Relaxed point defects in WN2 (P6422)

Each is one defect in a periodic cell, named by the atoms that it adds and removes. Nearby atoms may have rearranged, and its site needn't be the most stable one. Unless it was free, the lattice is the bulk crystal's, which may come from another functional.

One N vacancy (N35W18, charge +1), loosely relaxed in r2SCAN:
53
Lattice="8.7106 5.0291 0 0 10.0582 0 0 0 12.7828" pbc="T T T"
W 0.073 5.043 0.084
W 5.935 5.034 0.058
N 1.154 6.204 1.017
N 4.084 11.165 0.965
N 4.765 4.019 1.072
N 1.852 9.117 1.136
N 7.077 6.016 1.211
N 7.935 8.911 1.308
W 4.297 2.549 2.092
W 1.509 7.62 2.151
W 7.461 7.457 2.289
N 2.654 2.808 2.997
N 3.032 7.226 3.151
N 0.013 7.908 3.21
N 5.687 12.263 3.246
N 6.064 7.846 3.395
W 1.242 2.422 4.085
W 7.214 12.649 4.247
W 4.424 7.582 4.3
N 0.78 3.879 5.069
N 1.622 0.997 5.181
N 6.86 4.086 5.263
N 3.929 9.057 5.303
N 4.649 6.145 5.43
N 7.561 11.226 5.37
W 2.764 10.064 6.326
W 8.648 10.063 6.299
W 5.803 5.08 6.417
N 1.129 5.976 7.343
N 1.806 8.912 7.416
N 7.592 9.055 7.419
N 3.77 11.179 7.387
N 4.826 3.941 7.495
N 6.885 6.132 7.473
W 1.467 7.422 8.477
W 7.247 7.613 8.521
W 4.356 12.542 8.517
N 2.932 7.052 9.545
N 0.005 2.243 9.589
N 2.941 2.946 9.598
N 0.001 7.714 9.577
N 5.782 7.988 9.585
N 5.787 12.058 9.609
W 1.473 2.58 10.658
W 4.358 7.52 10.651
W 7.244 12.455 10.677
N 1.828 1.11 11.722
N 1.12 4.029 11.749
N 3.876 8.972 11.677
N 6.875 13.946 11.731
N 4.927 6.162 11.794
N 7.6 11.023 11.819
W 2.916 10.109 12.768

One interstitial N atom (N37W18, charge +1), loosely relaxed in r2SCAN:
55
Lattice="8.7106 5.0291 0 0 10.0582 0 0 0 12.7828" pbc="T T T"
W 5.737 5.023 0.029
N 7.554 8.937 0.763
N 0.503 8.839 0.922
N 1.754 8.926 0.902
N 1.096 5.854 1.004
N 4.809 3.854 1.131
N 6.848 6.042 1.086
N 3.914 11.059 1.34
W 7.224 7.6 2.004
W 1.287 7.29 2.083
W 4.327 2.555 2.322
N 2.929 7.2 2.983
N 5.785 8.084 3.037
N 8.69 7.325 3.091
N 2.854 3.103 3.27
N 8.697 12.436 3.38
N 5.677 12.189 3.504
W 4.331 7.614 4.083
W 1.355 2.664 4.271
W 7.212 12.504 4.483
N 4.799 6.144 5.128
N 3.834 9.045 5.139
N 1.722 1.162 5.275
N 7.039 4.095 5.292
N 0.885 4.064 5.384
N 7.434 11.199 5.77
W 5.83 5.116 6.247
W 2.852 10.126 6.258
W 8.673 10.122 6.609
N 4.72 3.994 7.215
N 4.019 11.146 7.264
N 6.78 6.197 7.41
N 1.849 9.048 7.372
N 1.155 6.13 7.568
N 7.747 9.019 7.769
W 4.39 2.557 8.31
W 1.496 7.665 8.535
W 7.327 7.454 8.62
N 2.905 2.947 9.356
N 5.84 12.253 9.409
N 0.125 1.824 9.533
N 2.957 7.374 9.641
N 0.013 8.091 9.557
N 5.942 7.754 9.816
W 1.526 2.524 10.478
W 7.229 12.685 10.544
W 4.398 7.555 10.771
N 0.955 4.015 11.398
N 6.728 4.055 11.605
N 7.636 11.25 11.646
N 2.134 11.282 11.7
N 4.542 6.082 11.875
N 4.164 9.054 11.868
W 8.651 10.031 12.577
W 3.073 10.19 12.776

One interstitial N atom (N37W18, charge +3), loosely relaxed in r2SCAN:
55
Lattice="8.7106 5.0291 0 0 10.0582 0 0 0 12.7828" pbc="T T T"
W 0.106 5.333 0.047
W 2.889 10.269 0.182
N 6.725 6.526 0.652
N 4.272 11.207 0.945
N 4.939 4.067 0.985
N 1.138 6.58 1.017
N 7.931 9.207 1.228
N 1.647 9.741 1.723
N 0.452 0.379 1.764
W 7.385 7.597 1.933
W 4.567 12.674 2.052
W 1.561 7.789 2.324
N 0.35 1.449 2.523
N 3.017 2.935 3.072
N 3.168 7.333 3.097
N 5.966 12.346 3.191
N 6.19 7.806 3.288
N 0.252 7.799 3.562
W 1.586 2.303 4.002
W 4.609 7.504 4.272
W 7.327 12.501 4.44
N 0.768 3.61 5
N 2.051 10.975 5.056
N 4.884 6.026 5.324
N 7.495 10.913 5.346
N 4.246 8.917 5.395
N 6.95 13.889 5.586
W 8.637 9.79 6.274
W 2.975 9.904 6.311
W 5.801 4.948 6.538
N 1.787 8.767 7.15
N 1.077 5.805 7.266
N 4.601 3.881 7.448
N 7.622 8.811 7.463
N 3.778 11.027 7.511
N 6.716 5.993 7.756
W 1.337 7.368 8.283
W 4.209 2.452 8.546
W 7.095 7.546 8.7
N 8.539 12.805 9.284
N 2.74 7.196 9.464
N 2.741 2.89 9.594
N 5.642 12.119 9.646
N 5.584 8.073 9.678
N 8.518 7.303 9.871
W 7.185 12.615 10.526
W 4.091 7.604 10.653
W 1.362 2.697 10.772
N 6.833 4.147 11.435
N 4.478 6.045 11.568
N 1.134 4.267 11.73
N 7.658 11.298 11.768
N 3.554 8.913 11.923
N 1.866 1.31 11.968
W 5.76 5.168 12.534

One interstitial N atom (N37W18, charge -1), loosely relaxed in r2SCAN:
55
Lattice="8.7106 5.0291 0 0 10.0582 0 0 0 12.7828" pbc="T T T"
W 0.001 4.903 0.09
N 4.292 3.544 0.209
N 1.951 8.817 1.009
N 4.032 10.958 0.989
N 7.671 8.774 1.064
N 6.739 5.918 1.166
N 1.015 5.951 1.228
N 4.437 4.39 1.466
W 4.266 2.522 1.993
W 7.153 7.364 2.17
W 1.42 7.496 2.161
N 5.745 12.247 3.048
N 2.756 2.572 3.055
N 8.626 13.082 3.092
N 5.671 7.882 3.172
N 8.543 6.937 3.334
N 2.766 7.131 3.378
W 7.187 12.631 4.143
W 1.353 2.413 4.236
W 4.278 7.582 4.331
N 1.075 4.036 5.106
N 6.765 4.001 5.237
N 7.626 11.175 5.2
N 3.934 9.102 5.341
N 1.762 1.121 5.495
N 4.723 6.192 5.467
W 0.057 5.1 6.218
W 5.867 5.097 6.414
W 2.923 10.139 6.479
N 1.139 6.171 7.268
N 7.777 9.035 7.326
N 7.085 6.102 7.378
N 4.043 11.216 7.485
N 4.876 4.062 7.58
N 1.925 9.059 7.599
W 7.435 7.589 8.424
W 1.579 7.484 8.501
W 4.492 12.624 8.592
N 3.093 6.987 9.424
N 5.955 7.98 9.449
N 0.164 2.211 9.529
N 5.958 12.155 9.611
N 3.071 2.938 9.702
N 0.198 7.739 9.707
W 4.516 7.495 10.508
W 1.572 2.512 10.695
W 7.39 12.48 10.734
N 5.003 6.057 11.55
N 4.02 8.905 11.569
N 1.872 11.053 11.706
N 1.134 3.928 11.786
N 7.64 11.002 11.81
N 7.026 13.937 11.806
W 5.725 4.848 12.726
W 2.975 9.948 12.71

One interstitial N atom (N37W18, charge -3), loosely relaxed in r2SCAN:
55
Lattice="8.7106 5.0291 0 0 10.0582 0 0 0 12.7828" pbc="T T T"
W 5.847 5.027 0.135
W 8.692 9.669 0.233
N 1.748 8.937 0.832
N 6.98 9.308 0.999
N 0.508 3.074 1.117
N 1.013 5.993 1.073
N 6.926 6.166 1.081
N 3.85 11.168 1.059
N 4.71 4.051 1.248
W 7.502 7.741 1.927
W 1.475 7.499 1.992
W 4.312 2.512 2.186
N 3.036 7.222 2.944
N 0.065 7.918 3.133
N 5.955 7.879 3.241
N 5.818 12.107 3.178
N 2.896 2.839 3.308
N 8.646 7.426 3.535
W 4.441 7.543 4.139
W 7.312 12.548 4.179
W 1.453 2.554 4.461
N 4.677 5.995 5.183
N 6.93 14.026 5.209
N 3.969 8.972 5.272
N 7.765 11.13 5.273
N 1.805 11.055 5.439
N 1.263 4.031 5.597
W 5.795 5.003 6.248
W 2.951 10.003 6.417
W 0.023 5.064 6.462
N 6.788 6.139 7.303
N 4.837 3.879 7.353
N 7.553 9.03 7.41
N 1.9 8.958 7.531
N 4.053 11.044 7.493
N 0.959 6.125 7.637
W 7.28 7.512 8.428
W 4.453 12.542 8.519
W 1.494 7.558 8.665
N 0.116 1.955 9.262
N 3.005 2.997 9.538
N 3.012 7.097 9.631
N 5.874 12.172 9.624
N 5.931 7.841 9.653
N 0.122 8.01 9.787
W 1.449 2.508 10.452
W 4.445 7.518 10.708
W 7.331 12.495 10.792
N 0.798 3.889 11.395
N 1.859 1.087 11.587
N 4.024 9.022 11.703
N 7.766 11.046 11.712
N 4.798 6.059 11.775
N 6.864 13.884 11.974
W 2.87 10.083 12.7

One interstitial N atom (N37W18, charge +2, atomic moments summing to 0.8 μB), loosely relaxed in r2SCAN:
55
Lattice="8.7106 5.0291 0 0 10.0582 0 0 0 12.7828" pbc="T T T"
W 0.111 5.339 0.06
W 2.87 10.282 0.165
N 6.753 6.533 0.693
N 4.242 11.245 0.929
N 4.917 4.11 1.028
N 1.147 6.583 1.008
N 7.948 9.218 1.241
N 1.657 9.708 1.666
N 0.405 0.316 1.783
W 7.449 7.594 1.969
W 4.55 2.627 2.066
W 1.579 7.805 2.317
N 0.352 1.457 2.55
N 3.033 2.906 3.114
N 3.2 7.361 3.068
N 5.988 12.341 3.172
N 6.212 7.824 3.305
N 0.275 7.788 3.569
W 1.55 2.26 3.984
W 4.632 7.517 4.261
W 7.339 12.504 4.421
N 0.737 3.584 4.979
N 2.038 10.948 5.066
N 4.881 6.02 5.308
N 7.492 10.912 5.336
N 4.248 8.922 5.394
N 6.957 13.893 5.57
W 8.627 9.782 6.252
W 2.971 9.899 6.315
W 5.801 4.946 6.517
N 1.796 8.749 7.169
N 1.068 5.793 7.259
N 4.604 3.87 7.426
N 7.602 8.816 7.444
N 3.778 11.018 7.524
N 6.711 5.996 7.741
W 1.334 7.349 8.292
W 4.206 2.456 8.542
W 7.082 7.551 8.684
N 8.543 12.8 9.298
N 2.734 7.163 9.481
N 2.732 2.913 9.573
N 5.571 8.076 9.662
N 5.633 12.14 9.655
N 8.505 7.315 9.854
W 7.182 12.618 10.547
W 4.09 7.604 10.658
W 1.354 2.707 10.759
N 6.837 4.141 11.476
N 4.515 6.065 11.589
N 1.131 4.268 11.733
N 7.643 11.298 11.771
N 1.843 1.317 11.936
N 3.554 8.925 11.906
W 5.779 5.183 12.58

One interstitial N atom (N37W18, charge -2, atomic moments summing to 0.7 μB), loosely relaxed in r2SCAN:
55
Lattice="8.7106 5.0291 0 0 10.0582 0 0 0 12.7828" pbc="T T T"
W 5.833 5.008 0.054
W 8.63 9.763 0.223
N 1.777 8.903 0.89
N 6.918 9.271 0.91
N 6.884 6.172 1.012
N 3.867 11.143 1.09
N 0.484 3.082 1.164
N 4.743 4.016 1.184
N 0.93 6.002 1.167
W 7.383 7.736 1.895
W 1.485 7.5 2.074
W 4.379 12.559 2.173
N 3.054 7.173 2.988
N 5.913 12.1 3.115
N 0.119 7.98 3.237
N 3.013 2.882 3.34
N 5.982 7.855 3.273
N 0.016 2.468 3.351
W 4.447 7.545 4.181
W 7.332 12.559 4.214
W 1.496 2.587 4.374
N 3.967 9.004 5.249
N 6.862 14.009 5.248
N 4.666 6.036 5.259
N 7.753 11.13 5.306
N 1.78 11.081 5.357
N 1.248 4.027 5.534
W 5.778 5.01 6.308
W 2.913 10.039 6.367
W 0.048 5.057 6.457
N 6.826 6.121 7.333
N 4.801 3.918 7.429
N 7.611 9.013 7.434
N 1.852 8.982 7.454
N 3.975 11.094 7.464
N 1.032 6.106 7.605
W 7.297 7.507 8.454
W 4.415 12.543 8.54
W 1.482 7.586 8.603
N 0.104 1.961 9.351
N 2.983 2.965 9.601
N 2.988 7.191 9.609
N 5.922 7.861 9.641
N 5.853 12.12 9.615
N 0.068 8.009 9.693
W 1.451 2.458 10.536
W 4.438 7.521 10.691
W 7.325 12.487 10.731
N 0.819 3.813 11.56
N 1.87 11.062 11.608
N 4.756 6.015 11.707
N 7.83 11.053 11.687
N 4.058 8.987 11.756
N 6.881 13.891 11.885
W 2.898 10.04 12.744

One interstitial W atom (N36W19, charge +6), loosely relaxed in r2SCAN:
55
Lattice="8.7106 5.0291 0 0 10.0582 0 0 0 12.7828" pbc="T T T"
W 0.096 4.981 0.047
W 5.601 5.041 0.334
N 4.357 11.508 0.627
W 6.235 11.77 0.592
N 1.028 6.315 0.898
N 2.122 9.237 1.005
N 6.709 6.108 1.272
N 7.841 9.091 1.296
N 4.224 4.418 1.499
W 1.62 7.724 2.003
W 4.225 2.746 2.187
W 7.276 7.587 2.317
N 6.153 12.309 2.462
N 3.019 7.193 3.017
N 0.251 8.168 3.174
N 2.986 2.511 3.448
N 8.672 7.06 3.366
N 5.896 8.101 3.367
W 7.431 12.658 4.006
W 4.334 7.6 4.284
W 1.389 2.399 4.486
N 6.775 3.958 5.01
N 7.747 11.213 5.073
N 4.692 6.089 5.254
N 1.084 3.95 5.403
N 3.76 8.948 5.379
N 1.624 1.024 5.662
W 5.829 5.019 6.235
W 8.634 10.112 6.315
W 2.814 10.004 6.57
N 7.47 9.026 7.243
N 4.834 3.91 7.316
N 6.962 6.052 7.264
N 0.857 6.124 7.52
N 3.988 11.087 7.507
N 1.856 8.938 7.748
W 7.258 7.53 8.33
W 4.386 2.545 8.455
W 1.44 7.435 8.681
N 0.053 2.227 9.38
N 2.934 3.023 9.475
N 5.802 7.734 9.471
N 2.94 6.893 9.627
N 5.881 12.303 9.608
N 0.068 7.834 9.939
W 1.47 2.556 10.492
W 4.408 7.401 10.592
W 7.218 12.506 10.757
N 4.004 8.972 11.534
N 1.922 11.109 11.501
N 1.056 3.962 11.664
N 4.894 5.975 11.765
N 7.291 10.949 11.943
N 6.535 13.427 12.443
W 3.07 10.161 12.542

One interstitial W atom (N36W19, charge +4, atomic moments summing to 1.8 μB), loosely relaxed in r2SCAN:
55
Lattice="8.7106 5.0291 0 0 10.0582 0 0 0 12.7828" pbc="T T T"
W 0.005 5.025 0.024
W 2.857 10.047 0.022
W 8.696 15.064 0.018
N 7.271 5.942 0.938
N 4.816 3.956 0.979
N 1.389 9.083 0.956
N 7.644 8.968 1.07
N 3.871 11.085 1.092
N 1.021 6.071 1.16
W 4.363 2.524 2.111
W 7.368 7.507 2.138
W 1.342 7.547 2.195
N 2.893 7.343 3.124
N 5.874 7.75 3.146
N 0.092 2.114 3.174
N 2.974 3.021 3.176
N 5.748 12.137 3.202
N 8.67 12.924 3.309
W 4.376 7.553 4.237
W 1.547 2.551 4.267
W 7.155 12.559 4.34
N 1.043 3.989 5.268
N 4.593 6.101 5.341
N 4.127 9.044 5.278
N 2.003 11.183 5.326
N 6.693 3.937 5.39
N 7.562 11.104 5.36
W 0.001 5.038 6.362
W 5.643 5.043 6.438
W 3.055 10.078 6.374
N 1.166 6.057 7.367
N 1.966 8.973 7.385
N 7.659 9.002 7.436
N 4.559 4.006 7.529
N 6.723 6.12 7.49
N 4.104 11.109 7.499
W 1.559 7.503 8.408
W 7.182 7.594 8.487
W 4.352 2.515 8.578
N 3.002 7.086 9.496
N 0.073 7.815 9.505
N 8.651 7.235 9.591
N 5.761 8.083 9.574
N 2.875 2.697 9.699
N 5.843 12.351 9.682
W 4.355 7.572 10.61
W 7.388 12.557 10.613
W 1.352 2.512 10.673
N 1.09 3.988 11.726
N 4.839 6.097 11.666
N 3.83 9.005 11.703
N 7.673 11.115 11.709
N 7.331 14.149 11.791
N 1.381 0.932 11.87
W 5.83 5.018 12.719

One interstitial W atom (N36W19, charge +5, atomic moments summing to 0.9 μB), loosely relaxed in r2SCAN:
55
Lattice="8.7106 5.0291 0 0 10.0582 0 0 0 12.7828" pbc="T T T"
W 0.068 4.995 0.028
W 5.608 5.037 0.313
N 4.402 11.458 0.64
W 6.271 11.745 0.643
N 0.985 6.339 0.885
N 2.138 9.234 1.034
N 6.713 6.128 1.247
N 7.771 9.147 1.284
N 4.215 4.429 1.444
W 1.613 7.72 2.012
W 4.255 2.76 2.16
W 7.261 7.607 2.294
N 6.143 12.335 2.524
N 3.01 7.161 3.019
N 0.257 8.167 3.194
N 8.691 7.107 3.312
N 3.017 2.528 3.438
N 5.887 8.082 3.371
W 7.438 12.662 4.038
W 4.324 7.585 4.286
W 1.411 2.408 4.45
N 6.809 3.957 5.063
N 7.759 11.201 5.083
N 4.701 6.092 5.269
N 1.107 3.947 5.389
N 3.747 8.938 5.378
N 1.621 1.019 5.622
W 5.836 5.019 6.257
W 8.658 10.098 6.317
W 2.796 10.005 6.559
N 4.828 3.914 7.336
N 6.966 6.041 7.288
N 7.495 9.022 7.262
N 0.877 6.125 7.503
N 3.964 11.087 7.502
N 1.82 8.948 7.732
W 7.267 7.53 8.339
W 4.371 2.544 8.458
W 1.423 7.441 8.675
N 0.051 2.212 9.404
N 2.919 3.032 9.482
N 5.801 7.742 9.465
N 2.938 6.906 9.609
N 5.852 12.304 9.611
N 0.05 7.813 9.93
W 1.473 2.55 10.51
W 4.406 7.395 10.582
W 7.193 12.508 10.768
N 4 8.953 11.547
N 1.951 11.114 11.524
N 1.043 3.954 11.677
N 4.905 5.957 11.725
N 7.294 10.946 11.891
N 6.53 13.421 12.455
W 3.091 10.151 12.563

One interstitial W atom (N36W19, charge +3, atomic moments summing to 0.9 μB), loosely relaxed in r2SCAN:
55
Lattice="8.7106 5.0291 0 0 10.0582 0 0 0 12.7828" pbc="T T T"
W 0.005 5.027 0.004
W 2.793 10.075 0.011
W 8.703 15.08 0.046
N 4.866 3.925 0.99
N 7.239 5.929 0.997
N 7.664 8.946 1.04
N 1.403 9.091 1.008
N 1.01 6.087 1.134
N 3.815 11.099 1.108
W 4.359 2.516 2.115
W 7.387 7.499 2.137
W 1.334 7.55 2.193
N 2.892 7.344 3.119
N 5.889 7.75 3.142
N 0.119 2.096 3.178
N 2.981 3.051 3.191
N 5.74 12.099 3.213
N 8.65 12.925 3.303
W 4.38 7.554 4.218
W 1.56 2.544 4.271
W 7.144 12.561 4.336
N 1.026 3.965 5.286
N 4.573 6.095 5.319
N 4.146 9.041 5.268
N 2.022 11.171 5.33
N 6.683 3.948 5.384
N 7.582 11.121 5.37
W 5.626 5.051 6.427
W 3.08 10.068 6.375
W 8.708 10.063 6.372
N 1.183 6.033 7.375
N 2.015 8.947 7.398
N 7.617 9.029 7.438
N 4.541 4.01 7.506
N 6.681 6.143 7.494
N 4.137 11.097 7.489
W 1.587 7.477 8.419
W 7.144 7.618 8.494
W 4.356 2.517 8.567
N 3.005 7.039 9.529
N 0.087 7.803 9.481
N 8.635 7.26 9.556
N 5.745 8.111 9.607
N 2.875 2.681 9.672
N 5.84 12.399 9.675
W 1.339 2.523 10.647
W 4.348 7.567 10.65
W 7.402 12.565 10.602
N 1.1 4.001 11.704
N 4.885 6.118 11.707
N 3.774 8.985 11.724
N 7.663 11.118 11.697
N 1.334 0.967 11.829
N 7.394 14.141 11.762
W 5.881 4.987 12.714

N in place of one W atom (N37W17, charge +1), loosely relaxed in r2SCAN:
54
Lattice="8.7106 5.0291 0 0 10.0582 0 0 0 12.7828" pbc="T T T"
N 1.793 9.067 0.556
N 1.16 6.151 0.944
N 4.696 4.119 1.062
N 6.919 6.113 1.059
N 7.74 9.033 1.091
N 4.067 11.387 1.206
W 1.523 7.698 1.863
W 7.336 7.557 2.146
W 4.412 2.678 2.259
N 2.983 7.338 2.915
N 0.119 8.045 3.045
N 0.047 2.076 3.212
N 5.892 7.934 3.237
N 5.95 12.261 3.26
N 2.903 2.945 3.387
W 4.361 7.53 4.169
W 7.425 12.692 4.233
W 1.452 2.492 4.36
N 4.661 6.026 5.224
N 6.907 4.059 5.34
N 3.956 8.933 5.286
N 7.746 11.221 5.327
N 0.983 3.935 5.444
N 1.852 11.084 5.427
W 5.734 5.047 6.383
W 2.964 10.011 6.413
W 8.66 10.072 6.456
N 4.676 3.932 7.441
N 4.093 11.066 7.424
N 1.044 6.091 7.509
N 6.654 6.193 7.53
N 1.916 8.965 7.533
N 7.572 9.018 7.564
W 4.354 12.519 8.524
W 1.477 7.517 8.578
W 7.15 7.592 8.642
N 5.853 12.17 9.549
N 2.851 2.631 9.63
N 2.942 7.01 9.617
N 0.036 7.95 9.647
N 8.636 7.095 9.705
N 5.724 8.095 9.736
W 1.442 2.216 10.745
W 4.216 7.658 10.743
W 7.277 12.519 10.671
N 7.747 10.985 11.626
N 3.391 9.076 11.697
N 6.821 13.952 11.748
N 1.156 3.695 11.828
N 4.732 6.225 11.774
N 1.805 10.705 11.773
N 2.33 9.613 12.268
W 0.119 4.953 12.738
W 5.816 5.084 12.77

N in place of one W atom (N37W17, charge +3), loosely relaxed in r2SCAN:
54
Lattice="8.7106 5.0291 0 0 10.0582 0 0 0 12.7828" pbc="T T T"
W 5.72 5.032 0.007
N 2.899 10.058 0.004
N 3.728 10.896 0.798
N 1.143 6.269 0.929
N 2.065 9.27 0.867
N 4.685 3.793 0.958
N 6.789 6.063 1.108
N 7.749 9.043 1.105
W 1.503 7.783 1.937
W 4.287 12.335 1.941
W 7.274 7.552 2.129
N 2.904 7.356 3.042
N 5.798 12.069 3.023
N 8.704 13.045 3.028
N 2.918 2.742 3.063
N 8.692 7.122 3.217
N 5.836 7.951 3.215
W 7.251 12.571 4.119
W 1.476 2.503 4.23
W 4.348 7.558 4.225
N 1.855 1.079 5.332
N 6.759 3.91 5.253
N 1.089 3.979 5.29
N 4.702 6.081 5.311
N 3.978 8.985 5.315
N 7.742 11.167 5.253
W 0.024 5.023 6.385
W 5.765 5.018 6.392
W 2.923 10.061 6.385
N 3.997 11.123 7.449
N 4.685 3.973 7.49
N 1.065 6.115 7.462
N 6.758 6.127 7.536
N 7.751 8.934 7.539
N 1.854 9 7.464
W 1.467 7.575 8.553
W 4.347 12.547 8.559
W 7.242 7.536 8.665
N 5.848 12.161 9.568
N 8.696 13.013 9.576
N 2.9 2.68 9.73
N 2.893 7.334 9.742
N 8.705 7.051 9.753
N 5.805 8.014 9.772
W 7.269 12.588 10.661
W 1.501 2.268 10.845
W 4.292 7.776 10.856
N 6.777 4.02 11.671
N 7.741 11.091 11.681
N 1.151 3.785 11.819
N 4.659 6.281 11.867
N 3.709 9.258 11.926
N 2.073 10.832 11.935
W 0.103 5.03 12.767

N in place of one W atom (N37W17, charge -1), loosely relaxed in r2SCAN:
54
Lattice="8.7106 5.0291 0 0 10.0582 0 0 0 12.7828" pbc="T T T"
N 1.752 9.083 0.561
N 4.757 4.089 1.029
N 1.125 6.164 0.968
N 6.951 6.096 1.067
N 7.731 9.031 1.072
N 4.089 11.32 1.307
W 1.509 7.717 1.864
W 7.351 7.528 2.128
W 4.432 2.639 2.25
N 2.987 7.359 2.903
N 0.121 8.084 3.058
N 0.084 2.067 3.172
N 5.91 7.891 3.239
N 6.001 12.309 3.294
N 2.908 2.944 3.379
W 4.366 7.522 4.153
W 1.466 2.483 4.34
W 7.437 12.731 4.263
N 4.638 6.019 5.217
N 3.982 8.939 5.266
N 0.969 3.93 5.419
N 6.925 4.096 5.413
N 1.863 11.063 5.407
N 7.782 11.239 5.355
W 5.707 5.056 6.401
W 2.97 9.993 6.395
W 8.668 10.068 6.45
N 4.654 3.914 7.441
N 1.086 6.034 7.54
N 1.923 8.913 7.479
N 4.08 11.029 7.452
N 6.599 6.223 7.558
N 7.554 9.035 7.565
W 4.343 12.501 8.527
W 1.487 7.493 8.564
W 7.126 7.62 8.651
N 5.84 12.162 9.55
N 2.841 2.627 9.623
N 2.946 7.022 9.626
N 0.036 7.955 9.613
N 8.62 7.107 9.698
N 5.725 8.144 9.766
W 7.281 12.524 10.649
W 1.423 2.223 10.742
W 4.214 7.673 10.76
N 7.75 10.999 11.615
N 3.37 9.074 11.696
N 1.774 10.713 11.736
N 6.831 13.965 11.699
N 1.147 3.71 11.822
N 4.727 6.255 11.808
N 2.297 9.62 12.261
W 0.103 4.959 12.74
W 5.815 5.077 12.763

N in place of one W atom (N37W17, charge +2, atomic moments summing to 2.1 μB), loosely relaxed in r2SCAN:
54
Lattice="8.7106 5.0291 0 0 10.0582 0 0 0 12.7828" pbc="T T T"
W 5.728 5.04 0
N 2.89 10.078 0.003
N 2.073 9.243 0.837
N 3.721 10.902 0.814
N 4.692 3.809 0.957
N 1.147 6.257 0.953
N 6.801 6.064 1.099
N 7.744 9.037 1.096
W 4.289 12.361 1.947
W 1.507 7.763 1.959
W 7.276 7.55 2.128
N 5.788 12.072 3.034
N 8.71 13.035 3.031
N 2.916 2.77 3.059
N 2.895 7.333 3.073
N 8.703 7.124 3.213
N 5.837 7.949 3.209
W 7.243 12.56 4.13
W 1.475 2.513 4.232
W 4.352 7.558 4.233
N 7.724 11.149 5.243
N 1.862 1.086 5.325
N 1.09 3.983 5.299
N 4.716 6.09 5.316
N 3.98 8.99 5.321
N 6.756 13.957 5.257
W 0.019 5.026 6.391
W 5.77 5.017 6.398
W 2.922 10.066 6.39
N 4.676 3.978 7.477
N 1.069 6.107 7.47
N 6.776 6.11 7.55
N 7.751 8.928 7.532
N 1.847 8.999 7.455
N 3.997 11.117 7.462
W 1.468 7.57 8.545
W 4.349 12.557 8.552
W 7.249 7.53 8.655
N 5.839 12.167 9.572
N 8.696 13.002 9.569
N 2.891 2.71 9.711
N 8.707 7.059 9.749
N 2.907 7.314 9.722
N 5.795 8.003 9.769
W 7.269 12.583 10.657
W 1.507 2.288 10.832
W 4.29 7.759 10.838
N 6.788 4.017 11.673
N 7.733 11.09 11.683
N 1.145 3.802 11.813
N 4.653 6.268 11.847
N 2.057 10.857 11.939
N 3.711 9.258 11.957
W 0.099 5.035 12.772

N in place of one W atom (N37W17, charge -2, atomic moments summing to 0.8 μB), loosely relaxed in r2SCAN:
54
Lattice="8.7106 5.0291 0 0 10.0582 0 0 0 12.7828" pbc="T T T"
N 1.767 9.077 0.584
N 4.769 4.102 1.035
N 1.16 6.142 0.969
N 6.968 6.11 1.052
N 7.737 9.049 1.123
N 4.118 11.323 1.287
W 1.501 7.731 1.854
W 7.358 7.533 2.136
W 4.441 2.639 2.239
N 2.991 7.404 2.916
N 0.102 8.096 3.045
N 0.086 2.053 3.188
N 5.913 7.887 3.237
N 5.998 12.308 3.292
N 2.915 2.928 3.369
W 4.364 7.531 4.157
W 1.474 2.477 4.339
W 7.434 12.738 4.264
N 4.63 6.018 5.219
N 4 8.949 5.277
N 7.783 11.244 5.347
N 0.985 3.933 5.401
N 6.929 4.105 5.411
N 1.867 11.064 5.418
W 5.694 5.053 6.405
W 2.974 9.99 6.404
W 8.672 10.061 6.44
N 4.635 3.905 7.439
N 1.085 6.018 7.539
N 1.927 8.905 7.474
N 7.559 9.028 7.531
N 4.08 11.019 7.469
N 6.561 6.223 7.563
W 4.34 12.499 8.538
W 1.498 7.477 8.562
W 7.12 7.624 8.657
N 2.84 2.622 9.631
N 2.962 6.993 9.588
N 0.051 7.937 9.623
N 5.845 12.169 9.556
N 8.596 7.097 9.689
N 5.732 8.179 9.764
W 7.288 12.527 10.656
W 1.416 2.211 10.752
W 4.211 7.677 10.751
N 7.735 11.012 11.639
N 3.324 9.029 11.651
N 1.758 10.716 11.716
N 6.834 13.978 11.692
N 1.108 3.704 11.839
N 4.731 6.259 11.81
N 2.28 9.616 12.256
W 0.104 4.968 12.76
W 5.823 5.091 12.761
